Relaxed point defects in InSc3S6 (I41/amd)

Each is one defect in a periodic cell, named by the atoms that it adds and removes. Nearby atoms may have rearranged, and its site needn't be the most stable one. Unless it was free, the lattice is the bulk crystal's, which may come from another functional.

One S vacancy (In8S47Sc24), relaxed in r2SCAN:
79
Lattice="-7.5737 -7.5737 0 7.5737 -7.5737 0 11.3606 11.3606 16.0534" pbc="T T T"
S -1.788 -13.259 0.042
S 1.832 -13.215 0.01
Sc 0.037 -11.375 0.003
Sc -7.482 -7.51 0.026
Sc -0.093 -7.509 0.029
S 1.788 -5.685 0.048
S -1.832 -5.64 0.016
Sc -0.036 -3.803 0.006
In 3.786 -9.446 1.432
In 3.787 -1.878 1.46
S -0.008 -11.476 2.536
S -0.012 -7.436 2.533
S 7.586 -7.436 2.529
S 0.009 -3.9 2.538
Sc 1.758 -13.229 2.572
Sc -1.756 -5.654 2.582
Sc 5.835 -5.674 2.643
Sc 1.738 -5.673 2.653
S -3.786 -7.398 2.792
S 3.786 -7.403 2.787
S 3.788 -3.957 2.786
S -3.788 -3.927 2.776
S 2.068 1.87 5.227
S 5.509 1.873 5.236
S 2.065 -5.708 5.263
S 5.506 -5.711 5.254
Sc 3.781 -11.252 5.381
Sc 3.781 -7.753 5.384
Sc 3.793 -3.672 5.383
Sc 3.793 -0.166 5.377
S 5.546 -9.503 5.519
S 2.03 -1.927 5.517
S 5.554 -1.922 5.522
S 9.592 -1.924 5.524
In 7.586 -5.68 6.536
In -0.012 -5.708 6.571
S 3.805 -3.751 8.008
S 11.343 -3.752 8.008
Sc 1.909 -1.969 8.027
Sc 5.68 -1.925 8.04
Sc 9.466 -1.927 8.042
S 0.001 -0.146 8.012
S 3.777 -0.133 7.994
S 11.37 -0.137 7.997
Sc 5.666 5.603 8.029
S 7.574 -3.742 8.097
S 7.573 -0.126 8.085
S 7.573 3.831 8.105
In 3.77 1.83 9.522
In 11.377 1.831 9.521
Sc 0.001 -0.182 10.506
S 1.756 -1.897 10.568
S 5.812 -1.936 10.574
S 9.335 -1.935 10.575
S 5.82 5.678 10.57
Sc 7.573 -3.673 10.69
Sc 7.573 -0.178 10.685
Sc 7.574 3.891 10.743
S 5.85 1.862 10.814
S 9.297 1.862 10.814
S 9.271 -5.752 10.88
S 13.45 1.822 10.879
S 7.574 0.123 13.287
S 15.147 3.544 13.303
S 7.573 3.654 13.295
Sc 5.626 1.926 13.433
Sc 9.521 1.928 13.433
Sc 2.185 2.056 13.438
Sc 12.961 2.059 13.437
S 11.367 0.201 13.519
S 3.879 3.739 13.512
S 11.267 3.742 13.515
S 11.355 7.773 13.521
In 7.577 6.248 14.126
In 7.571 -1.933 14.636
S 9.559 1.878 16.023
S 13.153 1.929 15.986
S 9.567 9.502 15.987
S 13.163 9.452 16.023
